Relaxed point defects in ZnSnO3 (R-3)

Each is one defect in a periodic cell, named by the atoms that it adds and removes. Nearby atoms may have rearranged, and its site needn't be the most stable one. Unless it was free, the lattice is the bulk crystal's, which may come from another functional.

Zn in place of one O atom (O47Sn16Zn17, charge +2), loosely relaxed in r2SCAN:
80
Lattice="-5.2996 -9.1791 0 -10.5991 0 0 -5.2996 -3.0597 -9.3725" pbc="T T T"
Sn -15.878 -9.102 -9.19
Sn -13.315 -4.581 -9.243
Sn -10.559 -9.186 -9.142
Sn -7.979 -4.529 -9.079
O -9.728 -7.516 -8.271
O -9.511 -10.673 -8.189
O -14.761 -10.491 -8.223
O -17.651 -9.385 -8.191
O -12.369 -9.287 -8.234
O -15.149 -7.464 -8.24
O -12.243 -6.056 -8.223
O -6.91 -6.027 -8.211
O -15.076 -4.718 -8.248
O -9.879 -4.663 -8.176
O -12.418 -3.046 -8.168
O -7.193 -2.876 -8.185
Zn -7.762 -7.673 -7.517
Zn -10.487 -2.715 -7.521
Zn -13.314 -7.679 -7.435
Zn -5.296 -3.056 -7.437
Zn -11.586 -4.765 -6.869
Zn -13.197 -10.687 -6.573
Zn -15.897 -6.103 -6.579
Zn -18.629 -10.681 -6.531
Zn -10.253 -6.858 -6.515
O -16.959 -7.702 -5.852
O -16.692 -10.875 -5.846
O -11.385 -10.872 -5.771
O -14.078 -9.037 -5.814
O -8.859 -8.971 -5.822
O -11.694 -7.804 -5.805
O -14.05 -6.295 -5.807
O -8.62 -6.253 -5.842
O -6.143 -4.438 -5.817
O -14.326 -3.088 -5.795
O -9.074 -3.091 -5.85
Sn -15.907 -9.174 -4.943
Sn -13.235 -4.604 -4.906
Sn -7.971 -4.572 -4.93
Sn -10.62 -9.263 -4.804
Sn -13.281 -7.663 -4.395
Sn -7.936 -7.657 -4.411
Sn -5.304 -3.111 -4.407
Sn -10.606 -3.004 -4.386
O -6.913 -9.18 -3.56
O -9.636 -4.596 -3.645
O -12.223 -9.144 -3.476
O -15.111 -7.822 -3.528
O -9.771 -7.819 -3.527
O -12.473 -6.017 -3.52
O -7.196 -5.978 -3.529
O -4.222 -4.583 -3.508
O -12.414 -3.214 -3.521
O -7.151 -3.248 -3.522
O -4.538 -1.458 -3.464
O -9.829 -1.373 -3.527
Zn -10.605 -6.141 -2.795
Zn -5.318 -6.13 -2.792
Zn -7.949 -1.545 -2.83
Zn -2.651 -1.527 -2.725
Zn -15.899 -9.155 -1.91
Zn -13.281 -4.579 -1.881
Zn -7.908 -4.575 -1.893
Zn -10.605 -9.174 -1.833
O -6.107 -7.464 -1.16
O -8.987 -6.111 -1.192
O -11.402 -4.672 -1.153
O -8.826 -2.893 -1.206
O -6.37 -1.576 -1.166
O -14.018 -9.251 -1.149
O -8.744 -9.258 -1.085
O -11.404 -7.49 -1.103
O -14.263 -6.155 -1.117
O -6.045 -4.694 -1.126
O -3.473 -2.854 -1.091
O -11.685 -1.503 -1.136
Sn -7.916 -7.585 -0.255
Sn -10.642 -3.007 -0.252
Sn -13.218 -7.642 -0.202
Sn -5.298 -3.034 -0.25

Zn in place of one O atom (O47Sn16Zn17, charge +4), loosely relaxed in r2SCAN:
80
Lattice="-5.2996 -9.1791 0 -10.5991 0 0 -5.2996 -3.0597 -9.3725" pbc="T T T"
Sn -15.861 -9.177 -9.086
Sn -10.578 -9.242 -9.106
Sn -7.956 -4.599 -9.11
O -9.749 -7.555 -8.292
O -14.944 -4.671 -8.311
O -9.506 -10.738 -8.162
O -14.791 -10.65 -8.217
O -17.677 -9.404 -8.164
O -12.394 -9.4 -8.237
O -15.105 -7.477 -8.172
O -6.881 -6.089 -8.217
O -12.295 -6.004 -8.246
O -9.814 -4.81 -8.182
O -12.453 -3.174 -8.197
O -7.233 -2.933 -8.23
Zn -13.198 -7.723 -7.609
Zn -5.4 -3.051 -7.582
Zn -10.51 -3.005 -7.585
Zn -7.859 -7.694 -7.427
Zn -13.426 -4.567 -6.989
Zn -10.403 -6.364 -6.759
Zn -13.253 -10.692 -6.642
Zn -18.539 -10.661 -6.464
Zn -15.932 -6.146 -6.538
O -11.354 -10.825 -5.888
O -14.058 -8.959 -5.895
O -8.761 -8.98 -5.853
O -11.635 -7.633 -5.924
O -8.673 -6.275 -5.876
O -6.1 -4.398 -5.903
O -9.087 -3.117 -5.898
O -16.644 -10.898 -5.818
O -16.962 -7.674 -5.849
O -13.967 -5.969 -5.699
O -14.072 -3.193 -5.666
Sn -10.576 -9.154 -4.976
Sn -15.879 -9.122 -4.972
Sn -7.971 -4.599 -5.012
Sn -13.216 -7.611 -4.521
Sn -5.37 -3.026 -4.491
Sn -7.944 -7.642 -4.414
Sn -10.498 -2.922 -4.344
Sn -13.395 -4.551 -4.241
O -9.678 -4.624 -3.738
O -12.15 -9.084 -3.616
O -6.86 -9.138 -3.557
O -15.047 -7.713 -3.647
O -7.221 -5.947 -3.552
O -7.211 -3.213 -3.635
O -4.492 -1.412 -3.632
O -9.763 -7.818 -3.541
O -12.399 -6.069 -3.46
O -9.759 -1.271 -3.543
O -12.273 -3.132 -3.428
O -4.514 -4.452 -3.304
Zn -7.86 -1.457 -3.081
Zn -5.372 -6.187 -2.74
Zn -10.537 -6.137 -2.722
Zn -2.667 -1.454 -2.748
Zn -10.569 -9.128 -1.96
Zn -15.894 -9.186 -1.925
Zn -7.908 -4.64 -1.949
O -13.97 -9.232 -1.27
O -8.858 -2.986 -1.295
O -6.259 -1.632 -1.336
O -8.726 -9.339 -1.153
O -6.104 -7.506 -1.168
O -9.006 -6.15 -1.162
Zn -13.246 -4.634 -1.218
O -14.283 -6.223 -1.087
O -11.345 -4.74 -1.081
O -6.122 -4.746 -1.053
O -3.454 -2.894 -1.125
O -11.621 -1.545 -1.099
O -11.395 -7.546 -1.041
Sn -7.943 -7.662 -0.299
Sn -5.293 -3.083 -0.283
Sn -13.21 -7.703 -0.16
Sn -10.588 -3.054 -0.216
Sn -7.92 -1.576 -0.185

Zn in place of one O atom (O47Sn16Zn17, charge -2), loosely relaxed in r2SCAN:
80
Lattice="-5.2996 -9.1791 0 -10.5991 0 0 -5.2996 -3.0597 -9.3725" pbc="T T T"
Sn -13.301 -4.584 -9.269
Sn -15.881 -9.16 -9.191
Sn -10.578 -9.155 -9.12
Sn -7.928 -4.561 -9.116
O -14.769 -10.568 -8.252
O -17.691 -9.352 -8.256
O -15.128 -7.516 -8.275
O -15.071 -4.741 -8.271
O -7.102 -2.886 -8.264
O -9.514 -10.664 -8.222
O -12.4 -9.291 -8.217
O -9.78 -7.502 -8.204
O -6.879 -6.091 -8.215
O -12.247 -6.036 -8.218
O -9.765 -4.706 -8.208
O -12.42 -3.05 -8.2
Zn -7.861 -7.692 -7.474
Zn -13.322 -7.633 -7.4
Zn -5.259 -3.071 -7.43
Zn -10.318 -2.869 -7.427
Zn -11.859 -4.564 -6.769
Zn -13.152 -10.648 -6.619
Zn -10.364 -6.431 -6.558
Zn -16.011 -6.141 -6.598
Zn -18.612 -10.66 -6.549
O -16.721 -10.8 -5.97
O -8.834 -3.03 -5.911
O -11.406 -10.764 -5.769
O -14.071 -9.084 -5.796
O -8.825 -8.963 -5.828
O -16.973 -7.757 -5.849
O -11.682 -7.68 -5.811
O -14.267 -6.474 -5.767
O -8.602 -6.254 -5.833
O -6.125 -4.405 -5.832
O -3.874 -2.911 -5.82
Sn -13.452 -4.628 -4.976
Sn -15.913 -9.257 -4.948
Sn -10.618 -9.153 -4.865
Sn -7.943 -4.557 -4.931
Sn -10.704 -3.232 -4.55
Sn -13.312 -7.679 -4.398
Sn -7.921 -7.65 -4.414
Sn -5.347 -3.001 -4.403
O -7.12 -5.995 -3.557
O -9.916 -1.52 -3.606
O -12.236 -9.15 -3.498
O -6.925 -9.184 -3.542
O -15.125 -7.907 -3.487
O -9.773 -7.773 -3.541
O -12.536 -6.041 -3.489
O -9.464 -4.612 -3.49
O -4.343 -4.557 -3.531
O -12.535 -3.246 -3.488
O -7.143 -3.209 -3.514
O -4.555 -1.359 -3.469
Zn -8.056 -1.542 -2.907
Zn -5.29 -6.158 -2.77
Zn -10.635 -6.1 -2.831
Zn -2.654 -1.555 -2.77
Zn -13.249 -4.568 -1.965
Zn -15.926 -9.18 -1.936
Zn -10.593 -9.2 -1.877
Zn -7.945 -4.596 -1.929
O -14.036 -9.263 -1.184
O -6.088 -7.457 -1.163
O -8.979 -6.151 -1.182
O -11.373 -4.721 -1.186
O -8.811 -2.893 -1.22
O -6.357 -1.572 -1.181
O -11.653 -1.542 -1.157
O -8.717 -9.273 -1.134
O -11.411 -7.52 -1.133
O -14.286 -6.125 -1.144
O -6.09 -4.694 -1.105
O -3.467 -2.896 -1.122
Sn -7.904 -7.614 -0.272
Sn -10.616 -3.057 -0.276
Sn -13.236 -7.636 -0.242
Sn -5.29 -3.028 -0.243

Zn in place of one O atom (O47Sn16Zn17, charge +3, atomic moments summing to 0.7 μB), loosely relaxed in r2SCAN:
80
Lattice="-5.2996 -9.1791 0 -10.5991 0 0 -5.2996 -3.0597 -9.3725" pbc="T T T"
Sn -15.865 -9.177 -9.093
Sn -10.584 -9.22 -9.119
Sn -7.951 -4.594 -9.086
O -9.787 -7.539 -8.255
O -12.294 -6.004 -8.254
O -14.917 -4.677 -8.295
O -14.8 -10.651 -8.212
O -9.514 -10.718 -8.185
O -17.686 -9.395 -8.174
O -12.395 -9.379 -8.233
O -15.105 -7.49 -8.179
O -6.879 -6.088 -8.197
O -9.813 -4.793 -8.165
O -12.461 -3.149 -8.233
O -7.222 -2.923 -8.206
Zn -13.213 -7.716 -7.564
Zn -5.369 -3.054 -7.553
Zn -10.537 -2.997 -7.557
Zn -7.887 -7.685 -7.442
Zn -13.343 -4.605 -6.987
Zn -10.438 -6.315 -6.717
Zn -13.252 -10.705 -6.626
Zn -18.57 -10.656 -6.502
Zn -15.932 -6.156 -6.517
O -11.359 -10.834 -5.872
O -14.066 -8.983 -5.875
O -8.776 -8.974 -5.853
O -16.969 -7.695 -5.851
O -11.65 -7.63 -5.894
O -8.687 -6.264 -5.852
O -6.106 -4.408 -5.892
O -9.085 -3.123 -5.877
O -16.674 -10.897 -5.838
O -14.153 -3.154 -5.751
O -14.012 -6.056 -5.748
Sn -15.895 -9.16 -4.97
Sn -10.59 -9.161 -4.97
Sn -7.959 -4.593 -4.99
Sn -13.243 -7.615 -4.492
Sn -5.316 -3.049 -4.486
Sn -7.942 -7.645 -4.416
Sn -13.219 -4.53 -4.415
Sn -10.575 -2.996 -4.378
O -9.616 -4.608 -3.655
O -12.17 -9.103 -3.609
O -15.074 -7.754 -3.624
O -7.186 -5.96 -3.555
O -7.156 -3.226 -3.618
O -4.503 -1.403 -3.614
O -9.791 -1.338 -3.568
O -6.876 -9.146 -3.55
O -9.765 -7.823 -3.537
O -12.439 -6.089 -3.404
O -4.347 -4.481 -3.392
O -12.301 -3.103 -3.316
Zn -7.892 -1.493 -3.114
Zn -5.317 -6.141 -2.766
Zn -10.546 -6.145 -2.727
Zn -2.689 -1.443 -2.728
Zn -10.571 -9.142 -1.958
Zn -7.916 -4.639 -1.955
Zn -15.906 -9.178 -1.939
Zn -13.235 -4.608 -1.429
O -13.981 -9.217 -1.288
O -8.853 -2.974 -1.291
O -6.254 -1.626 -1.324
O -6.107 -7.494 -1.164
O -8.998 -6.155 -1.156
O -8.721 -9.334 -1.136
O -11.393 -7.543 -1.052
O -14.284 -6.189 -1.093
O -11.342 -4.734 -1.081
O -6.094 -4.729 -1.092
O -3.458 -2.886 -1.096
O -11.602 -1.518 -1.047
Sn -7.937 -7.657 -0.279
Sn -5.295 -3.071 -0.26
Sn -13.218 -7.68 -0.185
Sn -10.585 -3.054 -0.203
Sn -7.925 -1.553 -0.193

Sn in place of one O atom (O47Sn17Zn16, charge +2), loosely relaxed in r2SCAN:
80
Lattice="-5.2996 -9.1791 0 -10.5991 0 0 -5.2996 -3.0597 -9.3725" pbc="T T T"
Sn -10.569 -9.165 -9.28
Sn -15.88 -9.077 -9.192
Sn -13.293 -4.536 -9.173
Sn -7.955 -4.479 -9.128
O -9.624 -7.529 -8.473
O -12.355 -9.234 -8.301
O -12.225 -6.045 -8.262
O -9.863 -4.559 -8.323
O -9.549 -10.605 -8.239
O -14.786 -10.498 -8.229
O -17.666 -9.353 -8.208
O -15.162 -7.442 -8.233
O -6.877 -5.935 -8.223
O -15.068 -4.694 -8.216
O -12.474 -2.924 -8.204
O -7.197 -2.827 -8.195
Zn -7.588 -7.593 -7.59
Zn -10.612 -2.702 -7.554
Zn -13.322 -7.682 -7.456
Zn -5.302 -3.003 -7.466
Zn -18.66 -10.683 -6.585
Zn -13.263 -10.71 -6.594
Zn -9.985 -7.588 -6.629
Zn -15.88 -6.068 -6.567
Sn -11.046 -5.328 -6.566
O -16.968 -7.702 -5.866
O -14.025 -6.28 -5.854
O -8.587 -6.347 -5.859
O -9.199 -3.171 -5.881
O -16.742 -10.873 -5.843
O -14.101 -9.039 -5.839
O -8.951 -9.047 -5.752
O -11.706 -7.898 -5.79
O -6.209 -4.452 -5.823
O -14.439 -3.02 -5.837
O -11.491 -10.866 -5.732
Sn -15.925 -9.18 -4.977
Sn -13.271 -4.5 -4.964
Sn -8.035 -4.616 -4.943
Sn -10.725 -9.319 -4.664
Sn -7.954 -7.671 -4.385
Sn -13.308 -7.631 -4.417
Sn -5.393 -3.127 -4.429
Sn -10.684 -2.985 -4.335
O -9.704 -4.616 -3.664
O -6.93 -9.194 -3.584
O -15.145 -7.815 -3.572
O -12.487 -5.985 -3.56
O -4.262 -4.577 -3.579
O -9.79 -7.851 -3.486
O -7.238 -5.976 -3.521
O -7.242 -3.254 -3.542
O -9.845 -1.362 -3.54
O -12.316 -9.099 -3.4
O -12.477 -3.17 -3.441
O -4.622 -1.517 -3.405
Zn -5.334 -6.116 -2.88
Zn -10.646 -6.162 -2.794
Zn -7.989 -1.537 -2.769
Zn -2.708 -1.491 -2.733
Zn -15.894 -9.134 -1.936
Zn -13.266 -4.555 -1.917
Zn -7.927 -4.552 -1.903
Zn -10.607 -9.138 -1.745
O -6.142 -7.446 -1.23
O -14.262 -6.168 -1.239
O -9 -6.079 -1.193
O -6.044 -4.647 -1.214
O -8.803 -2.861 -1.181
O -6.395 -1.528 -1.166
O -14.046 -9.251 -1.129
O -8.716 -9.212 -1.138
O -11.411 -7.44 -1.119
O -11.405 -4.633 -1.131
O -3.45 -2.815 -1.134
O -11.651 -1.46 -1.134
Sn -7.926 -7.549 -0.264
Sn -10.615 -2.965 -0.256
Sn -5.287 -2.998 -0.324
Sn -13.24 -7.612 -0.243

Sn in place of one O atom (O47Sn17Zn16, charge +4), loosely relaxed in r2SCAN:
80
Lattice="-5.2996 -9.1791 0 -10.5991 0 0 -5.2996 -3.0597 -9.3725" pbc="T T T"
Sn -15.875 -9.189 -9.119
Sn -10.588 -9.238 -9.091
Sn -7.969 -4.591 -9.112
O -9.759 -7.539 -8.293
O -12.387 -6.045 -8.298
O -14.929 -4.736 -8.258
O -12.449 -3.192 -8.253
O -9.499 -10.748 -8.17
O -14.776 -10.624 -8.232
O -17.694 -9.405 -8.197
O -12.395 -9.414 -8.232
O -15.133 -7.504 -8.192
O -6.916 -6.104 -8.244
O -9.841 -4.811 -8.2
O -7.222 -2.933 -8.233
Zn -13.268 -7.796 -7.595
Zn -5.355 -3.119 -7.602
Zn -10.421 -2.97 -7.572
Zn -7.828 -7.701 -7.413
Zn -10.321 -6.391 -6.709
Sn -12.604 -4.654 -6.727
Zn -13.212 -10.699 -6.642
Zn -18.602 -10.658 -6.473
Zn -15.867 -6.102 -6.55
O -16.672 -10.882 -5.871
O -11.333 -10.8 -5.904
O -14.046 -8.956 -5.899
O -8.766 -8.955 -5.859
O -16.935 -7.651 -5.856
O -11.64 -7.619 -5.922
O -8.618 -6.26 -5.871
O -6.114 -4.387 -5.912
O -9.073 -3.098 -5.911
O -13.981 -5.976 -5.689
O -14.079 -3.23 -5.681
Sn -15.88 -9.132 -4.998
Sn -10.579 -9.142 -4.965
Sn -7.966 -4.574 -4.999
Sn -13.229 -7.611 -4.504
Sn -5.367 -3.012 -4.526
Sn -7.928 -7.627 -4.416
Sn -10.558 -2.955 -4.409
Sn -13.418 -4.528 -4.116
O -9.669 -4.607 -3.735
O -12.161 -9.09 -3.612
O -6.86 -9.127 -3.566
O -9.76 -7.807 -3.554
O -15.063 -7.726 -3.645
O -7.199 -3.193 -3.646
O -4.499 -1.405 -3.631
O -9.792 -1.303 -3.593
O -7.227 -5.935 -3.539
O -12.435 -6.091 -3.405
O -12.283 -3.084 -3.378
O -4.579 -4.439 -3.29
Zn -7.902 -1.464 -3.094
Zn -10.54 -6.13 -2.754
Zn -5.392 -6.193 -2.734
Zn -2.673 -1.423 -2.746
Zn -15.929 -9.188 -1.967
Zn -10.598 -9.158 -1.964
Zn -7.934 -4.629 -1.952
O -14.018 -9.216 -1.29
O -8.905 -2.98 -1.329
O -6.326 -1.629 -1.313
O -8.744 -9.335 -1.157
O -6.104 -7.498 -1.168
O -9.014 -6.158 -1.178
O -11.41 -7.565 -1.053
O -14.309 -6.196 -1.092
O -11.36 -4.743 -1.097
Zn -13.256 -4.611 -1.106
O -3.48 -2.884 -1.132
O -11.629 -1.528 -1.081
O -6.157 -4.745 -1.031
Sn -7.94 -7.662 -0.31
Sn -5.323 -3.075 -0.306
Sn -13.234 -7.688 -0.202
Sn -10.613 -3.06 -0.215
Sn -8.024 -1.567 -0.19

Sn in place of one O atom (O47Sn17Zn16, charge +6), loosely relaxed in r2SCAN:
80
Lattice="-5.2996 -9.1791 0 -10.5991 0 0 -5.2996 -3.0597 -9.3725" pbc="T T T"
Sn -15.871 -9.18 -9.076
Sn -10.595 -9.231 -9.108
Sn -7.965 -4.592 -9.096
O -9.743 -7.544 -8.304
O -14.912 -4.602 -8.337
O -9.499 -10.735 -8.16
O -14.792 -10.63 -8.208
O -17.698 -9.408 -8.166
O -12.39 -9.432 -8.225
O -15.125 -7.445 -8.151
O -6.893 -6.1 -8.216
O -12.438 -5.957 -8.244
O -9.852 -4.83 -8.16
O -12.448 -3.236 -8.226
O -7.28 -2.926 -8.217
Zn -13.23 -7.807 -7.611
Zn -10.46 -2.99 -7.565
Zn -5.471 -2.966 -7.584
Zn -7.87 -7.706 -7.395
Sn -13.4 -4.6 -7.019
Zn -13.258 -10.699 -6.651
Zn -10.333 -6.397 -6.727
Zn -16.063 -6.187 -6.551
Zn -18.49 -10.58 -6.466
O -11.345 -10.846 -5.89
O -14.035 -8.958 -5.895
O -8.758 -8.957 -5.861
O -11.632 -7.624 -5.949
O -8.618 -6.289 -5.877
O -6.063 -4.396 -5.917
O -9.072 -3.114 -5.893
O -16.629 -10.915 -5.832
O -16.974 -7.723 -5.845
O -13.961 -5.921 -5.632
O -13.908 -3.234 -5.635
Sn -10.559 -9.166 -4.995
Sn -15.858 -9.134 -4.971
Sn -7.967 -4.604 -5.018
Sn -13.188 -7.622 -4.517
Sn -5.377 -3.039 -4.479
Sn -7.931 -7.65 -4.386
Sn -10.497 -2.932 -4.341
Sn -13.374 -4.544 -4.013
O -9.686 -4.647 -3.766
O -15.028 -7.694 -3.684
O -4.442 -1.443 -3.689
O -12.116 -9.093 -3.624
O -7.214 -3.23 -3.641
O -6.834 -9.137 -3.541
O -9.757 -7.842 -3.54
O -12.354 -6.113 -3.453
O -7.215 -5.943 -3.548
O -9.76 -1.273 -3.549
O -12.236 -3.088 -3.352
O -4.566 -4.451 -3.275
Zn -7.863 -1.46 -3.312
Zn -10.504 -6.152 -2.717
Zn -5.379 -6.222 -2.747
Zn -2.664 -1.423 -2.732
Zn -10.561 -9.104 -1.97
Zn -7.91 -4.661 -1.966
Zn -15.935 -9.178 -1.932
O -6.208 -1.643 -1.384
O -14.001 -9.161 -1.325
O -8.921 -3.024 -1.348
O -8.731 -9.345 -1.152
O -6.116 -7.484 -1.174
O -9.024 -6.147 -1.16
O -14.31 -6.191 -1.099
O -11.367 -4.761 -1.068
O -3.443 -2.879 -1.119
O -11.405 -7.57 -1.01
O -6.177 -4.708 -0.99
Zn -13.258 -4.616 -0.989
O -11.602 -1.517 -1.041
Sn -7.94 -1.568 -0.432
Sn -7.956 -7.66 -0.311
Sn -5.279 -3.07 -0.293
Sn -13.239 -7.672 -0.191
Sn -10.613 -3.074 -0.233

Sn in place of one O atom (O47Sn17Zn16, charge +3, atomic moments summing to 0.8 μB), loosely relaxed in r2SCAN:
80
Lattice="-5.2996 -9.1791 0 -10.5991 0 0 -5.2996 -3.0597 -9.3725" pbc="T T T"
Sn -10.569 -9.197 -9.36
Sn -15.87 -9.103 -9.186
Sn -13.271 -4.562 -9.116
Sn -7.945 -4.488 -9.118
O -9.58 -7.554 -8.54
O -12.322 -9.235 -8.307
O -9.551 -10.59 -8.24
O -14.778 -10.525 -8.216
O -17.655 -9.388 -8.198
O -15.175 -7.453 -8.227
O -12.153 -6.093 -8.207
O -6.866 -5.932 -8.207
O -15.066 -4.707 -8.199
O -9.834 -4.664 -8.231
O -12.461 -2.937 -8.174
O -7.182 -2.833 -8.192
Zn -7.558 -7.614 -7.691
Zn -13.326 -7.691 -7.509
Zn -5.295 -2.992 -7.488
Zn -10.577 -2.776 -7.547
Zn -9.939 -7.929 -6.781
Zn -18.614 -10.73 -6.583
Zn -13.265 -10.698 -6.588
Zn -15.889 -6.029 -6.592
Sn -10.968 -5.463 -6.463
O -14.094 -8.978 -5.868
O -17.07 -7.641 -5.889
O -14.026 -6.229 -5.86
O -9.173 -3.134 -5.867
O -16.707 -10.867 -5.842
O -11.592 -7.674 -5.8
O -8.931 -6.275 -5.846
O -6.227 -4.423 -5.826
O -14.412 -3.049 -5.83
O -11.473 -10.797 -5.734
O -8.927 -9.121 -5.69
Sn -15.956 -9.125 -5.009
Sn -8.046 -4.59 -4.945
Sn -13.31 -4.515 -4.906
Sn -10.736 -9.279 -4.611
Sn -8.01 -7.667 -4.398
Sn -13.344 -7.602 -4.432
Sn -5.405 -3.088 -4.431
Sn -10.626 -2.925 -4.316
O -6.947 -9.178 -3.607
O -15.182 -7.766 -3.617
O -12.494 -5.971 -3.57
O -7.279 -5.972 -3.582
O -9.695 -4.567 -3.62
O -4.29 -4.545 -3.549
O -12.453 -3.172 -3.524
O -7.249 -3.224 -3.541
O -9.826 -1.286 -3.54
O -12.356 -9.058 -3.43
O -9.807 -7.834 -3.446
O -4.634 -1.499 -3.378
Zn -5.382 -6.094 -2.924
Zn -10.654 -6.128 -2.772
Zn -7.982 -1.511 -2.72
Zn -2.697 -1.492 -2.739
Zn -15.887 -9.148 -1.949
Zn -13.278 -4.567 -1.879
Zn -7.95 -4.543 -1.91
Zn -10.588 -9.138 -1.707
O -6.164 -7.464 -1.276
O -14.246 -6.208 -1.267
O -8.993 -6.087 -1.184
O -6.052 -4.653 -1.24
O -11.652 -1.483 -1.153
O -14.042 -9.282 -1.103
O -8.719 -9.232 -1.106
O -11.409 -7.45 -1.117
O -11.414 -4.645 -1.121
O -8.777 -2.867 -1.144
O -3.438 -2.817 -1.146
O -6.387 -1.518 -1.128
Sn -7.921 -7.562 -0.255
Sn -10.606 -2.971 -0.261
Sn -5.278 -3.011 -0.34
Sn -13.233 -7.639 -0.239

Sn in place of one O atom (O47Sn17Zn16, charge +5, atomic moments summing to 0.7 μB), loosely relaxed in r2SCAN:
80
Lattice="-5.2996 -9.1791 0 -10.5991 0 0 -5.2996 -3.0597 -9.3725" pbc="T T T"
Sn -15.854 -9.187 -9.089
Sn -10.575 -9.238 -9.105
Sn -7.937 -4.598 -9.091
O -9.746 -7.547 -8.289
O -12.366 -6.02 -8.308
O -12.405 -3.195 -8.296
O -9.479 -10.742 -8.164
O -14.777 -10.645 -8.221
O -17.686 -9.395 -8.185
O -12.375 -9.43 -8.23
O -15.1 -7.485 -8.153
O -6.861 -6.092 -8.188
O -9.819 -4.827 -8.176
O -14.787 -4.648 -8.232
O -7.234 -2.929 -8.214
Zn -13.217 -7.811 -7.602
Zn -10.46 -3 -7.573
Zn -5.399 -3.04 -7.581
Zn -7.867 -7.694 -7.405
Sn -13.143 -4.618 -6.939
Zn -10.372 -6.357 -6.723
Zn -13.251 -10.707 -6.646
Zn -18.563 -10.593 -6.479
Zn -16.006 -6.159 -6.497
O -16.68 -10.909 -5.855
O -11.357 -10.821 -5.896
O -14.063 -8.974 -5.886
O -8.788 -8.949 -5.857
O -11.673 -7.606 -5.944
O -8.648 -6.277 -5.87
O -6.112 -4.384 -5.907
O -9.093 -3.111 -5.9
O -16.985 -7.706 -5.844
O -14.071 -5.967 -5.657
O -14.063 -3.201 -5.671
Sn -15.895 -9.148 -4.979
Sn -10.597 -9.142 -4.989
Sn -7.986 -4.592 -5.006
Sn -13.243 -7.611 -4.512
Sn -5.391 -3.019 -4.492
Sn -7.95 -7.642 -4.395
Sn -10.552 -2.956 -4.382
Sn -13.384 -4.526 -4.099
O -15.073 -7.725 -3.652
O -9.696 -4.633 -3.748
O -4.496 -1.408 -3.66
O -12.16 -9.08 -3.627
O -7.223 -3.215 -3.635
O -9.799 -1.304 -3.571
O -6.87 -9.141 -3.548
O -9.779 -7.823 -3.543
O -7.226 -5.94 -3.548
O -12.409 -6.099 -3.441
O -12.276 -3.075 -3.355
O -4.556 -4.435 -3.29
Zn -7.901 -1.454 -3.262
Zn -5.385 -6.192 -2.741
Zn -10.539 -6.141 -2.718
Zn -2.7 -1.424 -2.75
Zn -15.922 -9.182 -1.95
Zn -10.555 -9.126 -1.97
Zn -7.909 -4.652 -1.952
O -6.212 -1.646 -1.374
O -13.991 -9.185 -1.323
O -8.896 -3.007 -1.327
O -8.708 -9.352 -1.152
O -6.096 -7.495 -1.17
O -8.999 -6.156 -1.16
O -11.389 -7.549 -1.051
O -14.29 -6.194 -1.097
O -11.331 -4.742 -1.07
Zn -13.224 -4.623 -1.076
O -3.422 -2.886 -1.116
O -6.136 -4.733 -1.027
O -11.55 -1.513 -0.996
Sn -7.923 -1.563 -0.355
Sn -7.932 -7.667 -0.306
Sn -5.268 -3.079 -0.298
Sn -13.214 -7.68 -0.201
Sn -10.571 -3.074 -0.182

Sn in place of one Zn atom (O48Sn17Zn15, charge +2), relaxed in r2SCAN:
80
Lattice="-5.2996 -9.1791 0 -10.5991 0 0 -5.2996 -3.0597 -9.3725" pbc="T T T"
Sn -10.618 -9.154 -9.163
Sn -13.216 -4.584 -9.162
Sn -7.961 -4.62 -9.162
Sn -15.898 -9.179 -9.116
O -14.829 -10.685 -8.221
O -9.611 -10.709 -8.219
O -17.739 -9.352 -8.222
O -12.414 -9.366 -8.214
O -15.129 -7.498 -8.222
O -9.832 -7.527 -8.237
O -12.204 -6.081 -8.237
O -6.881 -6.068 -8.214
O -9.763 -4.75 -8.236
O -15.068 -4.681 -8.218
O -7.119 -2.967 -8.219
O -12.503 -2.923 -8.216
Zn -13.234 -7.647 -7.479
Zn -7.961 -7.637 -7.478
Zn -10.604 -3.074 -7.479
Sn -5.299 -3.059 -7.311
Zn -13.346 -10.653 -6.57
Zn -18.452 -10.647 -6.573
Zn -15.896 -6.232 -6.574
Zn -10.599 -6.118 -6.593
O -11.652 -7.686 -5.851
O -8.714 -6.247 -5.851
O -11.43 -4.421 -5.852
O -11.375 -10.891 -5.844
O -16.63 -10.837 -5.841
O -14.097 -8.982 -5.842
O -8.79 -9.032 -5.841
O -16.968 -7.717 -5.841
O -14.028 -6.228 -5.841
O -6.076 -4.404 -5.844
O -14.342 -3.058 -5.845
O -8.978 -3.094 -5.841
Sn -15.899 -9.179 -4.905
Sn -10.599 -9.164 -4.932
Sn -13.237 -4.595 -4.935
Sn -7.961 -4.595 -4.933
Sn -13.245 -7.642 -4.449
Sn -7.957 -7.649 -4.448
Sn -10.595 -3.065 -4.45
Sn -5.3 -3.059 -4.271
O -12.202 -9.166 -3.577
O -7.16 -5.981 -3.577
O -12.438 -3.208 -3.578
O -6.904 -9.139 -3.534
O -15.063 -7.81 -3.534
O -9.772 -7.81 -3.538
O -12.477 -5.99 -3.54
O -9.55 -4.556 -3.539
O -4.233 -4.58 -3.529
O -7.15 -3.222 -3.529
O -9.831 -1.408 -3.535
O -4.516 -1.375 -3.529
Zn -10.599 -6.119 -2.781
Zn -5.311 -6.147 -2.79
Zn -7.968 -1.506 -2.788
Zn -2.618 -1.525 -2.789
Zn -15.899 -9.178 -1.915
Zn -10.576 -9.167 -1.901
Zn -13.249 -4.613 -1.904
Zn -7.969 -4.575 -1.902
O -6.08 -4.705 -1.172
O -3.482 -2.912 -1.173
O -6.333 -1.559 -1.171
O -14.023 -9.3 -1.143
O -8.7 -9.304 -1.125
O -11.406 -7.491 -1.142
O -6.132 -7.492 -1.144
O -14.305 -6.169 -1.126
O -9.003 -6.131 -1.141
O -11.384 -4.731 -1.142
O -8.789 -2.881 -1.126
O -11.64 -1.562 -1.143
Sn -13.228 -7.651 -0.263
Sn -7.957 -7.629 -0.261
Sn -10.612 -3.075 -0.262
Sn -5.299 -3.058 -0.245
